Relaxed structures: amorphous SiO2/HfO2 with an oxide layer of 50% B and 50% Eu

Each slab has the added oxide between SiO2 below and HfO2 above. Learned potentials melted, quenched and relaxed it. DFT then relaxed only its middle, for up to 12 steps.

A slab (B4Eu4Hf24O108Si24), relaxed in r2SCAN:
164
Lattice="10.5 0 0 0 10.5 0 0 0 29" pbc="T T F"
O 2.17 0.05 5.312
O 4.675 0.869 5.337
O 9.89 1.242 5.271
O 7.197 1.579 5.514
O 4.207 8.718 5.674
O 5.341 3.475 5.792
Si 3.661 10.243 5.942
Si 0.76 0.581 5.965
Si 5.706 1.906 6.057
O 4.379 6.017 6.051
O 2.787 3.875 6.154
Si 8.631 1.666 6.264
Si 4.265 4.461 6.506
Si 4.683 7.5 6.664
O 0.191 9.733 6.671
O 0.354 4.46 6.822
O 1.183 1.843 6.89
O 8.65 3.185 6.854
O 6.298 7.531 6.926
Si 1.56 3.396 7.101
O 8.454 5.859 7.229
O 8.646 0.603 7.507
Si 9.352 4.511 7.457
O 3.704 10.429 7.567
O 5.608 1.663 7.674
Si 7.62 7.162 7.813
O 8.622 8.437 7.81
Si 9.533 9.768 7.814
O 3.813 7.754 8.02
O 4.452 4.374 8.13
Si 4.726 0.668 8.597
O 2.054 3.38 8.646
O 9.582 4.357 9.053
O 5.86 10.127 9.188
Si 3.295 4.354 9.288
O 9.971 10.049 9.319
O 7.213 6.904 9.363
Si 3.011 7.545 9.412
O 1.402 7.787 9.463
O 3.089 5.932 9.707
O 3.781 0.867 9.918
O 0.311 1.829 10.135
Si 10.233 3.403 10.249
O 9.52 7.492 10.492
O 3.539 8.691 10.5
O 3.897 3.674 10.611
Si 10.373 0.305 10.689
Si 7.934 7.469 10.71
Si 6.501 10.248 10.668
O 7.165 1.208 10.819
O 0.908 4.36 10.838
Si 0.531 7.906 10.85
O 7.449 9.002 10.981
Si 3.715 10.217 11.108
O 8.948 3.229 11.228
O 0.642 9.475 11.345
Si 8.245 1.913 11.85
O 5.246 10.255 11.774
O 9.363 0.705 11.9
O 7.609 6.547 11.976
O 1.022 6.784 11.959
Si 4.175 4.235 12.11
O 5.297 5.404 12.12
Si 1.254 5.175 12.206
O 2.719 0.226 12.257
O 2.804 4.954 12.661
Si 6.405 6.17 13.009
O 4.535 3.05 13.113
O 7.469 2.33 13.168
O 0.367 4.401 13.311
O 1.64 2.353 13.525
O 5.954 7.646 13.593
Si 2.187 0.782 13.722
B 0.445 3.092 13.813
Eu 5.656 1.239 13.933
O 6.936 5.409 14.318
O 1.106 10.33 14.432
O 9.996 2.555 14.534
O 3.492 0.985 14.638
O 3.856 7.336 14.675
B 5.087 7.907 14.677
Eu 3.341 3.396 15.158
Eu 8.162 3.575 15.167
O 7.475 1.086 15.58
O 5.443 2.578 15.635
O 9.291 5.484 15.554
O 8.809 9.465 15.627
Eu 7.915 7.177 15.697
O 5.651 8.671 15.666
O 1.598 4.957 15.814
Hf 2.781 6.548 16.134
B 7.882 10.386 16.094
O 1.108 7.763 16.233
Hf 0.47 9.603 16.152
O 4.204 5.045 16.584
O 2.941 2.313 17.084
O 2.045 0.101 17.218
B 3.162 0.933 17.203
Hf 0.001 5.411 17.164
O 7.073 3.701 17.313
O 7.157 10.159 17.298
Hf 6.062 1.811 17.378
O 4.456 0.414 17.463
O 9.725 3.637 17.474
O 9.235 7.045 17.53
O 3.756 7.652 17.485
O 6.488 6.909 17.559
O 10.05 10.412 17.763
Hf 5.465 8.778 17.862
Hf 5.647 5.036 18.044
O 1.917 5.613 18.325
O 4.885 3.03 18.598
O 7.394 1.713 18.926
Hf 2.99 3.592 18.908
Hf 8.484 3.568 19.03
Hf 8.419 10.366 19.103
Hf 1.056 0.277 19.197
Hf 8.177 7.03 19.193
O 7.044 8.768 19.246
Hf 2.813 7.343 19.252
O 1.678 8.878 19.343
O 2.124 1.919 19.436
O 7.182 5.181 19.386
O 4.255 5.341 19.511
O 9.694 5.29 19.512
O 4.468 8.584 19.603
O 9.861 1.517 19.655
O 9.533 8.765 19.692
O 3.224 0.015 21.218
O 8.474 0.013 21.212
O 3.233 3.508 21.217
O 8.484 3.502 21.213
O 3.226 7.018 21.221
O 8.477 7.012 21.214
O 0.502 0.013 21.412
O 5.752 0.011 21.413
O 0.511 3.51 21.405
O 5.76 3.51 21.405
O 0.504 7.012 21.412
O 5.752 7.013 21.415
Hf 4.639 1.762 21.7
Hf 9.889 1.762 21.697
Hf 4.644 5.259 21.702
Hf 9.895 5.258 21.696
Hf 4.637 8.764 21.706
Hf 9.889 8.763 21.698
Hf 1.972 0.013 22.802
Hf 7.225 0.011 22.798
Hf 1.976 3.51 22.799
Hf 7.228 3.507 22.796
Hf 1.975 7.012 22.803
Hf 7.227 7.01 22.799
O 0.825 1.765 23.227
O 3.268 1.762 23.175
O 6.077 1.763 23.226
O 8.518 1.757 23.171
O 0.831 5.259 23.226
O 3.271 5.261 23.171
O 6.083 5.258 23.226
O 8.522 5.256 23.164
O 0.825 8.762 23.225
O 3.266 8.767 23.178
O 6.078 8.761 23.229
O 8.518 8.762 23.169

A slab (B4Eu4Hf24O108Si24), relaxed in r2SCAN:
164
Lattice="10.5 0 0 0 10.5 0 0 0 29" pbc="T T F"
O 2.688 8.373 5.225
O 8.114 7.74 5.322
O 5.634 8.903 5.264
O 0.233 7.231 5.546
O 8.917 5.226 5.557
O 9.83 2.774 5.769
O 2.514 5.866 5.894
Si 4.132 8.754 5.926
O 1.936 1.716 6.045
O 7.098 3.295 5.973
Si 9.237 6.753 5.984
Si 1.753 7.309 6.072
Si 7.04 8.724 6.068
O 4.581 2.198 6.234
O 4.945 4.82 6.215
Si 8.638 3.799 6.27
O 7.721 10.191 6.288
O 3.812 10.216 6.534
O 10.269 0.332 6.641
Si 0.407 1.832 6.596
Si 5.612 3.394 6.638
Si 3.354 1.25 6.746
Si 3.883 5.871 6.79
O 4.424 7.41 6.814
Si 8.854 0.055 7.4
O 9.16 6.843 7.607
O 6.888 8.104 7.59
O 1.863 7.658 7.691
O 8.757 3.938 7.897
O 0.353 2.418 8.135
O 5.71 3.415 8.242
O 3.043 1.366 8.314
O 8.46 1.379 8.25
O 3.432 5.638 8.345
O 9.001 9.326 8.445
Si 8.254 7.881 8.462
Si 9.342 2.672 8.728
Si 2.546 6.866 8.97
Si 5.388 2.986 9.748
O 3.606 7.892 9.71
O 5.036 1.278 9.754
O 7.852 7.054 9.78
Si 3.385 1.694 9.85
O 3.798 3.295 10.043
O 1.469 6.445 10.117
O 9.426 2.885 10.339
O 6.508 3.056 10.832
O 0.8 8.877 10.92
O 7.402 9.193 11.017
O 2.616 1.139 11.098
Si 7.185 7.634 11.142
Eu 6.582 0.619 11.213
Si 4.226 8.127 11.2
O 5.598 7.212 11.408
Si 1.359 7.426 11.397
O 10.223 0.811 11.585
O 4.585 9.61 11.677
Si 9.635 2.297 11.847
O 2.876 7.575 12.095
Si 0.329 9.922 12.106
O 8.079 6.963 12.347
O 8.146 2.053 12.528
O 0.374 6.92 12.622
O 9.582 9.148 12.845
O 10.495 3.159 12.905
Eu 3.522 0.569 13.118
Si 9.398 7.552 13.113
O 1.525 9.972 13.178
O 6.08 0.891 13.365
Si 7.068 2.091 13.787
O 5.978 3.325 14.096
Eu 2.263 8.091 14.459
Si 0.303 3.163 14.555
Eu 5.844 5.775 14.699
O 3.756 6.379 14.737
O 9.117 7.299 14.663
O 3.819 1.909 14.919
O 1.646 3.984 14.88
O 0.279 1.613 15.046
O 3.615 9.731 14.989
O 8.052 2.243 15.088
B 8.04 8.098 15.2
O 9.584 4.003 15.304
Si 5.032 2.835 15.448
O 6.843 7.524 15.37
O 8.329 9.422 15.378
B 8.333 3.568 15.594
Hf 9.895 0.004 15.877
O 4.611 4.274 16.049
O 1.402 6.72 16.03
O 7.349 4.357 16.142
Hf 2.675 5.188 16.092
O 0.778 9.187 16.094
O 5.861 1.755 16.356
Hf 3.984 0.425 16.588
O 9.077 0.414 17.601
O 3.502 2.062 17.594
Hf 1.649 7.941 17.635
O 3.37 6.869 17.661
O 5.453 10.159 17.711
O 2.707 9.848 17.77
O 2.208 4.367 17.883
O 8.4 2.927 18.046
O 8.35 6.165 18.03
Hf 7.058 1.288 18.097
Hf 7.187 4.61 18.277
B 6.053 9.274 18.611
O 0.987 6.39 18.826
O 5.866 2.612 18.948
O 5.328 5.132 18.912
O 0.429 9.044 18.915
B 1.601 4.992 19.031
O 7.224 9.891 18.991
O 5.597 8.111 19.074
Hf 3.909 3.101 19.171
O 0.408 4.329 19.531
Hf 4.229 6.752 19.451
Hf 9.236 9.979 19.522
O 0.332 1.046 19.648
Hf 9.721 2.742 19.633
Hf 9.543 6.327 19.555
Hf 2.018 10.245 19.586
O 8.235 1.321 20.04
O 3.014 1.428 20.047
O 8.312 4.663 20.04
O 2.805 4.952 19.99
O 2.825 8.333 20.005
O 8.693 8.11 20.055
O 4.245 3.033 21.669
O 9.496 3.025 21.671
O 4.251 6.525 21.669
O 9.5 6.528 21.668
O 4.25 10.023 21.672
O 9.499 10.025 21.671
O 1.72 3.026 21.866
O 6.97 3.026 21.865
O 1.726 6.528 21.86
O 6.975 6.527 21.868
O 1.723 10.027 21.866
O 6.973 10.025 21.863
Hf 2.836 1.277 22.155
Hf 8.087 1.276 22.155
Hf 2.839 4.777 22.153
Hf 8.087 4.777 22.154
Hf 2.842 8.277 22.155
Hf 8.091 8.276 22.156
Hf 0.25 3.025 23.255
Hf 5.499 3.026 23.252
Hf 0.257 6.526 23.25
Hf 5.504 6.526 23.255
Hf 0.254 10.024 23.254
Hf 5.507 10.024 23.253
O 4.21 1.282 23.624
O 9.459 1.277 23.628
O 4.207 4.779 23.629
O 9.46 4.779 23.625
O 4.215 8.275 23.629
O 9.466 8.278 23.628
O 1.4 1.275 23.682
O 6.65 1.275 23.678
O 1.4 4.777 23.676
O 6.649 4.775 23.679
O 1.407 8.275 23.678
O 6.656 8.278 23.68

A slab (B4Eu4Hf24O108Si24), relaxed in r2SCAN:
164
Lattice="10.5 0 0 0 10.5 0 0 0 29" pbc="T T F"
O 8.064 9.692 5.141
O 6.904 7.275 5.382
O 8.141 2.042 5.582
O 1.143 9.414 5.646
O 1.685 6.778 5.652
O 9.667 7.594 5.656
O 4.306 6.373 5.778
Si 8.178 8.204 5.846
O 1.596 1.596 5.959
O 2.412 4.269 6.02
Si 8.206 0.493 6.136
Si 0.683 7.931 6.18
O 10.346 3.455 6.334
Si 2.838 5.842 6.305
Si 5.647 7.048 6.434
Si 0.858 0.258 6.527
O 9.749 0.4 6.65
Si 1.409 3.101 6.593
Si 8.802 3.103 6.659
O 8.108 4.556 6.833
O 6.993 0.261 7.23
O 5.395 8.51 7.164
O 7.948 8.412 7.466
O 6.148 6.028 7.582
O 0.767 7.976 7.81
O 2.857 6.079 7.899
Si 6.639 9.309 7.899
O 8.52 2.298 8.055
O 1.36 10.481 8.05
O 1.627 2.932 8.18
Si 7.375 5.182 8.151
Si 0.899 9.18 8.901
O 6.852 3.969 9.085
O 8.36 6.07 9.076
O 0.229 4.958 9.161
Si 7.411 2.457 9.27
O 6.117 1.53 9.532
Si 1.208 3.694 9.495
Si 3.096 5.763 9.501
O 6.352 9.484 9.463
O 9.996 9.298 9.697
O 4.674 5.748 9.928
O 2.597 4.302 10.019
O 2.047 9.244 10.036
Si 9.576 5.664 10.058
Si 5.818 0.199 10.415
O 0.39 2.665 10.411
O 2.332 6.78 10.53
O 8.281 2.142 10.603
O 4.252 0.035 10.668
O 10.114 6.928 10.858
O 9.07 4.526 11.116
Si 9.765 8.491 11.093
Si 9.508 2.968 11.195
Si 2.87 9.927 11.26
O 8.172 8.553 11.372
Si 5.155 5.889 11.46
O 5.93 7.302 11.565
O 6.593 0.276 11.85
O 6.119 4.762 12.135
Si 2.664 7.126 12.101
O 2.12 0.493 12.171
O 3.227 8.626 12.22
O 0.034 9.082 12.335
O 3.853 6.026 12.427
Si 7.21 7.787 12.391
O 9.821 2.379 12.694
O 0.788 4.223 12.66
B 7.26 10.216 12.896
O 7.909 6.493 13.097
B 0.388 3.099 13.306
Eu 0.383 0.409 13.438
Si 7.052 5.142 13.428
O 1.661 6.795 13.356
O 6.775 8.975 13.454
O 8.376 0.172 13.57
O 7.785 3.899 14.073
Hf 1.744 5.013 14.194
O 0.971 2.615 14.4
O 5.969 5.843 14.563
O 3.565 4.506 14.752
Si 4.916 4.903 15.43
O 10.445 9.806 15.51
Hf 8.315 10.09 15.539
O 6.743 0.898 15.611
O 0.439 5.381 15.567
O 8.41 7.991 15.612
Hf 7.782 2.754 15.758
O 5.874 3.695 15.944
Eu 10.482 7.58 16.061
O 9.179 1.231 16.383
Eu 6.45 7.441 16.495
O 9.132 3.843 16.65
O 4.739 5.732 16.843
O 7.379 9.503 17.405
O 1.943 9.821 17.365
Hf 0.299 0.495 17.51
Hf 0.318 4.385 17.517
O 1.951 5.68 17.482
Eu 5.574 0.681 17.626
O 1.187 2.416 17.651
O 6.983 2.562 17.749
O 4.229 2.578 17.755
O 7.123 5.827 17.787
O 4.848 8.899 17.823
Hf 5.551 4.146 18.031
O 9.999 6.398 18.113
O 10.035 8.885 18.112
B 10.244 7.667 18.943
O 9.29 0.736 19.007
B 5.052 8.154 18.96
Hf 2.716 2.417 19.081
Hf 2.716 9.56 19.127
O 9.37 4.01 19.218
Hf 2.718 5.868 19.207
Hf 8.191 9.508 19.213
O 3.858 0.618 19.255
Hf 8.163 2.377 19.308
Hf 8.334 5.718 19.299
O 4.049 4.43 19.355
O 3.856 7.657 19.48
O 1.352 0.619 19.578
O 6.796 0.632 19.637
O 1.452 4.205 19.595
O 1.085 7.656 19.576
O 6.282 7.943 19.555
O 6.777 4.149 19.711
O 9.045 7.654 19.808
O 2.463 2.426 21.28
O 7.718 2.423 21.288
O 2.467 5.922 21.279
O 7.718 5.916 21.284
O 2.463 9.419 21.279
O 7.712 9.425 21.286
O 5.188 2.422 21.473
O 10.439 2.426 21.484
O 5.191 5.922 21.481
O 10.439 5.926 21.476
O 5.187 9.425 21.481
O 10.433 9.422 21.471
Hf 1.048 0.672 21.759
Hf 6.303 0.674 21.771
Hf 1.054 4.176 21.765
Hf 6.305 4.171 21.767
Hf 1.052 7.676 21.761
Hf 6.301 7.673 21.767
Hf 3.715 2.422 22.863
Hf 8.966 2.423 22.874
Hf 3.715 5.921 22.867
Hf 8.968 5.922 22.869
Hf 3.712 9.422 22.866
Hf 8.966 9.421 22.868
O 2.416 0.672 23.232
O 7.669 0.676 23.247
O 2.417 4.177 23.242
O 7.67 4.172 23.246
O 2.42 7.674 23.236
O 7.672 7.672 23.238
O 4.857 0.677 23.292
O 10.111 0.668 23.288
O 4.859 4.168 23.287
O 10.113 4.177 23.292
O 4.861 7.671 23.292
O 10.114 7.675 23.289

A slab (B4Eu4Hf24O108Si24), relaxed in r2SCAN:
164
Lattice="10.5 0 0 0 10.5 0 0 0 29" pbc="T T F"
O 3.106 8.949 5.244
O 0.48 10.253 5.273
O 5.95 8.423 5.395
O 4.925 0.256 5.724
O 8.492 9.428 5.832
Si 4.584 9.181 5.922
O 8.967 1.576 5.973
Si 1.683 9.349 5.967
O 7.892 6.78 6.07
Si 9.61 0.079 6.151
Si 7.364 8.308 6.239
O 0.907 7.991 6.36
O 6.48 2.259 6.488
O 8.209 4.13 6.663
O 10.202 5.732 6.783
Si 5.309 1.259 6.929
Si 8.014 2.541 6.895
Si 8.597 5.654 7.014
O 3.987 2.076 7.297
O 2.145 10.183 7.279
Si 0.682 6.831 7.439
O 4.511 8.769 7.516
O 10.131 0.107 7.709
O 2.105 6.207 7.81
O 7.072 8.589 7.823
O 5.833 0.377 8.191
Si 1.116 0.447 8.272
O 1.533 2.036 8.257
O 8.243 2.182 8.467
Si 3.064 2.583 8.495
Si 5.747 9.278 8.461
O 3.358 4.165 8.563
O 8.265 6.064 8.564
O 0.012 7.313 8.843
Si 2.675 5.5 9.13
Si 9.24 6.75 9.669
O 1.4 0.04 9.815
O 3.671 6.574 9.776
O 3.407 1.878 9.912
O 10.037 3.409 9.891
O 5.305 8.755 9.909
Si 8.597 2.663 9.973
O 1.673 4.94 10.267
O 7.453 3.709 10.543
O 8.352 7.7 10.625
Si 4.665 7.449 10.682
Si 2.372 0.944 10.789
O 9.845 5.799 10.836
Si 0.271 4.464 10.868
O 5.993 6.525 10.901
O 8.782 1.502 11.117
O 3.41 10.464 11.547
Si 7.266 7.094 11.687
O 1.57 1.804 11.85
O 6.01 10.473 11.845
Si 7.066 4.115 12.072
O 4.069 7.808 12.112
O 0.229 4.097 12.439
O 7.723 5.636 12.441
Si 4.603 0.388 12.505
O 5.504 4.216 12.469
B 6.995 9.773 12.494
O 6.977 8.401 12.601
Si 8.562 1.508 12.75
O 4.581 1.9 13.03
O 7.71 2.911 12.985
O 7.944 0.027 13.107
O 1.514 6.867 13.535
Si 4.679 3.409 13.632
B 1.048 8.173 13.662
Eu 1.25 2.621 13.773
Eu 9.937 5.811 13.751
O 10.126 8.332 13.797
O 1.935 9.167 13.762
O 9.747 1.515 13.861
O 4.476 9.989 13.867
O 3.167 3.824 14.003
Hf 3.621 7.944 14.042
O 4.622 6.309 14.683
O 8.15 7.076 14.696
O 5.504 3.58 15.039
Si 9.199 8.179 15.185
O 0.743 4.679 15.309
B 4.755 10.164 15.252
O 8.716 4.609 15.381
O 4.804 8.89 15.738
O 4.857 0.849 15.837
Eu 2.923 5.3 15.824
Eu 6.65 5.775 15.762
O 2.541 7.505 15.868
O 8.47 9.426 15.915
Hf 9.551 0.817 15.962
O 0.704 10.217 16.101
O 7.659 1.544 16.172
Si 9.983 4.194 16.312
O 10.229 7.539 16.265
O 10.322 2.599 16.375
Hf 6.018 2.324 16.557
Hf 1.367 8.561 16.958
O 6.77 7.442 17.34
O 6.592 4.193 17.45
O 4.153 6.175 17.569
Hf 4.886 8.116 17.665
O 3.108 9.473 17.736
O 9.937 4.926 17.767
O 9.349 0.235 17.944
Hf 8.072 9.03 18.027
O 2.211 4.322 18.086
O 6.186 9.755 18.164
O 5.501 2.159 18.555
O 1.621 7.548 18.831
B 1.255 3.87 18.988
O 9.097 7.696 18.987
O 0.559 2.715 19.179
Hf 3.118 5.96 19.319
Hf 6.456 3.871 19.36
Hf 9.697 5.957 19.468
Hf 6.254 0.638 19.621
Hf 9.735 1.244 19.608
O 7.846 2.224 19.629
O 4.12 7.741 19.556
Hf 2.728 9.323 19.636
O 4.652 4.744 19.986
O 1.06 4.965 19.974
O 8.055 4.973 19.99
O 8.036 10.134 19.993
O 0.944 10.246 19.997
O 4.463 10.307 20.105
O 2.773 0.967 21.668
O 6.274 0.967 21.672
O 9.774 0.968 21.671
O 2.775 6.219 21.677
O 6.274 6.215 21.674
O 9.778 6.219 21.674
O 2.778 3.692 21.866
O 6.277 3.688 21.868
O 9.777 3.692 21.871
O 2.777 8.94 21.869
O 6.278 8.938 21.866
O 9.776 8.94 21.868
Hf 1.027 4.807 22.159
Hf 4.528 4.806 22.157
Hf 8.027 4.804 22.156
Hf 1.026 10.055 22.152
Hf 4.528 10.053 22.151
Hf 8.028 10.055 22.155
Hf 2.777 2.217 23.254
Hf 6.276 2.216 23.257
Hf 9.777 2.217 23.257
Hf 2.776 7.469 23.262
Hf 6.276 7.468 23.258
Hf 9.776 7.468 23.259
O 1.026 0.922 23.624
O 4.526 0.921 23.622
O 8.027 0.921 23.629
O 1.026 6.173 23.633
O 4.528 6.172 23.63
O 8.027 6.172 23.627
O 1.029 3.362 23.681
O 4.526 3.363 23.682
O 8.025 3.362 23.683
O 1.026 8.616 23.681
O 4.528 8.614 23.682
O 8.025 8.613 23.682

A slab (B4Eu4Hf24O108Si24), relaxed in r2SCAN:
164
Lattice="10.5 0 0 0 10.5 0 0 0 29" pbc="T T F"
O 5.563 3.87 5.24
O 8.309 4.967 5.254
O 2.836 3.386 5.475
O 0.028 6.51 5.514
O 0.514 9.245 5.63
O 0.252 3.848 5.738
O 1.137 1.319 5.932
Si 7.028 4.199 5.942
Si 9.777 5.136 5.976
O 6.629 0.207 6.135
Si 4.324 3.213 6.117
O 9.182 0.542 6.154
O 4.456 1.588 6.245
O 7.637 2.713 6.151
Si 1.472 2.885 6.211
Si 0.607 7.782 6.344
O 4.326 9.26 6.294
Si 0.201 0.11 6.465
Si 5.103 0.162 6.687
Si 7.81 1.194 6.65
O 2.194 7.564 6.662
O 6.644 5.121 7.237
Si 3.623 8.075 7.233
O 4.559 6.758 7.446
O 4.365 4.037 7.539
O 9.522 5.233 7.563
O 10.154 7.907 7.667
O 1.792 2.909 7.803
Si 5.218 5.362 8.005
O 0.399 10.289 8.086
O 5.194 0.178 8.294
O 7.838 1.337 8.252
O 3.38 8.829 8.658
Si 10.381 8.952 8.899
Si 9.552 4.822 9.083
O 9.075 3.326 9.224
Si 1.884 3.724 9.228
Si 4.079 10.085 9.372
O 0.662 4.825 9.471
Si 8.059 2.14 9.623
O 3.044 4.862 9.57
O 5.522 5.44 9.58
O 8.988 9.22 9.668
O 2.996 0.708 9.752
O 0.898 8.274 9.944
O 8.804 5.842 10.051
O 6.66 2.753 10.185
O 1.948 2.83 10.543
Si 4.349 5.052 10.608
O 4.569 9.43 10.758
O 8.701 1.395 10.856
Eu 1.668 6.534 10.905
O 0.611 0.687 10.995
Si 2.096 1.258 10.988
O 6.993 9.914 11.105
Si 8.419 9.21 11.189
O 4.675 3.715 11.473
Si 5.916 2.623 11.619
O 3.826 6.143 11.625
Si 8.59 6.224 11.619
O 8.118 7.723 11.711
O 5.298 1.176 11.841
Si 5.589 10.08 11.826
Si 9.821 0.957 11.971
O 10.103 6.093 12.226
O 7.525 5.292 12.332
O 9.346 9.92 12.303
O 2.71 0.985 12.424
O 6.714 2.995 12.959
O 1.672 5.609 12.998
O 9.918 1.966 13.167
O 5.472 9.417 13.273
B 0.408 5.908 13.404
B 3.146 1.298 13.719
Si 7.108 4.424 13.657
Eu 3.587 4.616 13.663
O 3.213 2.571 14.117
O 5.745 5.066 14.277
O 3.542 0.209 14.481
O 8.356 4.249 14.641
O 0.052 6.132 14.656
Si 4.952 9.964 14.745
O 6.071 0.492 15.277
O 0.417 0.511 15.378
Eu 9.497 2.27 15.406
O 3.377 5.919 15.423
O 7.418 6.741 15.575
B 0.721 9.818 15.639
Hf 5.457 6.695 15.719
O 4.825 8.635 15.67
O 0.959 8.602 15.872
Hf 8.98 5.686 16.082
B 6.154 1.473 16.276
O 7.307 2.229 16.3
O 0.28 4.105 16.261
Hf 1.566 5.898 16.428
O 5.185 1.649 17.199
O 10.253 6.715 17.193
O 5.397 6.651 17.581
O 2.281 2.046 17.84
O 9.478 2.159 17.777
O 8.595 4.728 17.771
O 2.244 7.156 17.839
O 2.236 4.652 17.883
O 9.477 9.705 17.946
O 2.13 9.763 17.964
Hf 0.695 3.149 18.25
O 5.768 4.065 18.17
Hf 0.532 8.508 18.244
Eu 4.042 8.534 18.187
Hf 7.504 2.966 18.348
Hf 4.021 2.914 18.391
Hf 9.455 0.567 19.382
O 7.63 1.357 19.41
Hf 5.753 5.686 19.477
O 7.456 6.81 19.513
Hf 2.352 0.505 19.557
Hf 9.13 5.797 19.567
Hf 2.306 5.876 19.597
O 0.587 1.683 19.695
O 0.384 6.939 19.655
O 4.05 6.851 19.723
O 3.946 1.688 19.792
O 0.393 4.377 19.823
O 3.846 4.363 19.914
O 7.57 4.247 19.997
O 0.488 9.607 19.987
O 3.76 9.557 20.003
O 2.184 0.204 21.592
O 5.689 0.202 21.592
O 9.187 0.206 21.593
O 2.193 5.455 21.606
O 5.692 5.454 21.606
O 9.194 5.459 21.612
O 2.188 2.928 21.797
O 5.691 2.927 21.794
O 9.19 2.931 21.8
O 2.192 8.175 21.789
O 5.69 8.173 21.79
O 9.191 8.178 21.798
Hf 0.441 4.046 22.093
Hf 3.94 4.043 22.086
Hf 7.44 4.045 22.091
Hf 0.442 9.293 22.074
Hf 3.941 9.291 22.072
Hf 7.439 9.291 22.076
Hf 2.187 1.453 23.18
Hf 5.688 1.453 23.179
Hf 9.187 1.453 23.182
Hf 2.194 6.708 23.187
Hf 5.691 6.707 23.188
Hf 9.193 6.71 23.194
O 0.436 0.158 23.549
O 3.939 0.16 23.544
O 7.437 0.158 23.548
O 0.438 2.599 23.615
O 3.938 2.601 23.609
O 7.437 2.6 23.613
O 0.448 5.412 23.569
O 3.944 5.411 23.561
O 7.441 5.412 23.566
O 0.445 7.856 23.608
O 3.942 7.856 23.608
O 7.439 7.855 23.609

A slab (B4Eu4Hf24O108Si24), relaxed in r2SCAN:
164
Lattice="10.5 0 0 0 10.5 0 0 0 29" pbc="T T F"
O 8.124 0.929 5.213
O 9.106 3.44 5.413
O 7.974 6.078 5.357
O 7.489 8.835 5.43
O 5.513 0.102 5.526
O 0.269 1.223 5.485
Si 9.298 1.867 5.851
Si 7.098 10.354 5.875
O 2.879 0.58 6.025
O 4.642 2.486 6.118
Si 8.251 4.642 6.135
O 5.643 7.14 6.15
Si 7.268 7.373 6.11
O 6.774 4.021 6.335
O 1.047 9.253 6.289
Si 1.318 0.357 6.405
Si 4.408 0.924 6.409
O 4.247 4.987 6.372
O 2.831 7.26 6.469
Si 5.257 3.793 6.804
Si 4.265 6.544 6.792
Si 1.547 7.996 7.196
O 7.22 0.104 7.486
O 9.171 1.807 7.471
O 9.016 5.047 7.524
O 0.276 7.023 7.478
O 8.074 7.434 7.544
O 1.049 0.831 7.942
O 4.71 0.629 7.999
Si 9.333 6.546 8.098
O 5.75 8.758 8.303
O 5.366 3.629 8.417
O 4.401 6.579 8.414
Si 6.03 10.327 8.54
Si 10.263 1.562 8.623
O 2.059 8.61 8.603
O 2.837 3.448 8.976
O 0.207 3.031 9.148
Si 5.158 7.659 9.346
Si 4.314 3.399 9.612
O 9.644 6.515 9.685
O 9.774 0.66 9.871
Si 1.544 3.37 9.97
O 6.317 0.16 10.065
Si 2.508 8.772 10.154
O 4.003 8.2 10.338
O 4.292 1.984 10.438
O 6.387 7.312 10.364
O 4.383 4.658 10.624
O 9.542 8.723 10.845
O 2.652 10.275 10.77
O 1.346 4.702 10.872
Si 10.373 7.348 10.884
O 1.432 7.814 10.912
O 1.764 2.173 11.042
Si 9.555 10.299 11.215
Si 3.074 1.265 11.298
O 6.865 4.558 11.451
Si 6.543 0.075 11.668
O 8.127 0.122 11.868
Si 5.358 4.828 11.896
Si 6.265 7.587 11.979
O 10.287 6.289 12.164
O 5.916 9.158 12.222
Si 0.759 4.923 12.361
O 0.069 0.1 12.454
O 6.003 1.317 12.481
O 5.289 6.381 12.489
O 7.721 7.421 12.786
O 3.517 1.407 12.866
O 10.227 3.827 12.929
O 4.875 3.747 13.008
Eu 8.256 4.93 12.979
Si 4.926 2.139 13.377
O 1.877 5.086 13.488
O 9.441 8.9 13.635
B 10.034 10.177 13.689
B 8.373 8.131 13.86
O 7.881 3.101 14.121
O 10.066 0.435 14.774
O 5.332 2.142 14.919
Eu 9.91 2.64 14.928
B 1.849 5.176 14.878
O 7.243 5.555 14.97
B 6.858 6.856 15.137
O 5.599 7.316 15.135
O 7.919 7.845 15.111
O 2.459 6.303 15.349
Hf 6.621 3.529 15.701
O 1.278 4.249 15.729
Hf 4.138 6.571 16.241
O 4.99 4.726 16.266
O 8.584 3.433 16.497
O 3.58 8.103 17.486
O 6.281 2.749 17.569
O 10.388 8.122 17.624
Eu 8.484 9.274 17.595
O 10.169 0.375 17.727
O 6.46 7.937 17.698
O 6.639 0.119 17.831
Eu 1.522 9.566 17.846
O 3.531 0.229 17.859
Hf 1.507 4.47 17.936
O 3.333 5.61 17.916
O 10.259 5.555 17.852
O 6.882 5.208 18.124
Hf 5.089 9.395 18.247
O 3.014 3.105 18.284
Hf 4.942 4.139 18.33
Hf 8.725 4.274 18.301
O 0.205 3.1 18.47
Hf 6.734 1.51 19.3
Hf 10.294 6.999 19.319
Hf 10.079 1.41 19.39
Hf 3.411 1.48 19.401
O 8.386 2.692 19.438
Hf 6.8 6.823 19.385
O 8.492 7.965 19.405
Hf 3.274 6.952 19.485
O 1.625 8.087 19.547
O 5.074 2.696 19.739
O 8.458 0.229 19.843
O 1.525 0.575 19.755
O 1.566 5.481 19.777
O 4.984 8.044 19.752
O 5.054 0.196 19.889
O 4.987 5.502 19.87
O 8.636 5.548 19.926
O 3.278 1.437 21.512
O 6.778 1.437 21.514
O 10.278 1.43 21.516
O 3.278 6.689 21.517
O 6.777 6.69 21.52
O 10.281 6.68 21.519
O 3.279 4.162 21.713
O 6.782 4.164 21.707
O 10.28 4.154 21.71
O 3.279 9.411 21.715
O 6.778 9.411 21.713
O 10.278 9.404 21.701
Hf 1.527 0.024 21.994
Hf 5.028 0.028 22
Hf 8.529 0.027 21.995
Hf 1.528 5.276 22.002
Hf 5.03 5.28 21.998
Hf 8.532 5.278 22.001
Hf 3.277 2.689 23.098
Hf 6.779 2.693 23.097
Hf 10.278 2.687 23.101
Hf 3.278 7.939 23.103
Hf 6.778 7.943 23.104
Hf 10.279 7.942 23.099
O 1.527 1.395 23.466
O 5.026 1.399 23.469
O 8.527 1.397 23.468
O 1.526 3.836 23.53
O 5.031 3.84 23.522
O 8.529 3.839 23.527
O 1.531 6.647 23.474
O 5.027 6.649 23.472
O 8.529 6.649 23.472
O 1.523 9.089 23.525
O 5.029 9.091 23.531
O 8.532 9.091 23.524
